Relaxed structures: Fm-3m Cu(111) on Fm-3m PbF2(111)

3 cells of Cu(111) on 1 of PbF2(111), with [11-2] along [10-1]; the film is strained by −4.7% and −4.7% in the plane and +2.8% along its normal. The learned potential PET-MAD placed the film on the substrate, for up to three pairs of terminations. DFT then relaxed up to 6 Å on each side of the interface, with the rest of the substrate held and the rest of the film rigid, and the same atoms of each slab alone.

The interface (Cu18F12Pb6), relaxed in r2SCAN+rVV10:
36
Lattice="4.1675 0 0 -2.0838 3.6092 0 0 0 44.8" pbc="T T F"
F -0.001 0.006 6.848
Pb 2.077 1.208 7.511
F -0.001 2.412 8.437
F 2.085 1.206 9.972
Pb -0.003 2.409 10.898
F 0 0 11.768
F 0 2.406 13.469
Pb 0 0 14.32
F 2.084 1.203 15.171
F 0 0 16.872
Pb 2.084 1.203 17.723
F 0 2.406 18.573
F 2.084 1.203 20.275
Pb 0.001 2.404 21.124
F -2.082 3.606 22.002
F 0 2.406 23.622
Pb 2.084 3.608 24.499
F 2.084 1.201 25.139
Cu 2.086 1.197 27.357
Cu 0.003 2.4 27.538
Cu 2.087 3.603 27.545
Cu 1.398 0.001 29.601
Cu 3.466 1.196 29.602
Cu 1.397 2.388 29.602
Cu 0.699 1.198 31.712
Cu -1.381 2.404 31.712
Cu 0.703 3.603 31.712
Cu 2.084 1.188 33.835
Cu 0 2.391 33.835
Cu 2.084 3.594 33.835
Cu 3.47 1.18 35.926
Cu 1.387 2.383 35.926
Cu -0.697 3.586 35.926
Cu 0.693 1.18 38.025
Cu 2.776 2.383 38.025
Cu 0.693 3.586 38.025

The strained slab of Fm-3m Cu(111) alone (Cu18), relaxed in r2SCAN+rVV10:
18
Lattice="4.1675 0 0 -2.0838 3.6092 0 0 0 24" pbc="T T F"
Cu 2.095 1.194 6.693
Cu 0.012 2.397 6.693
Cu -2.072 3.6 6.693
Cu -0.682 1.194 8.81
Cu 1.401 2.397 8.81
Cu -0.682 3.6 8.81
Cu 0.709 1.196 10.923
Cu -1.375 2.399 10.923
Cu 0.709 3.602 10.923
Cu 2.095 1.19 13.044
Cu 0.012 2.393 13.044
Cu -2.072 3.596 13.044
Cu 3.481 1.183 15.135
Cu 1.398 2.386 15.135
Cu -0.686 3.589 15.135
Cu 0.704 1.183 17.235
Cu 2.788 2.386 17.235
Cu 0.704 3.589 17.235
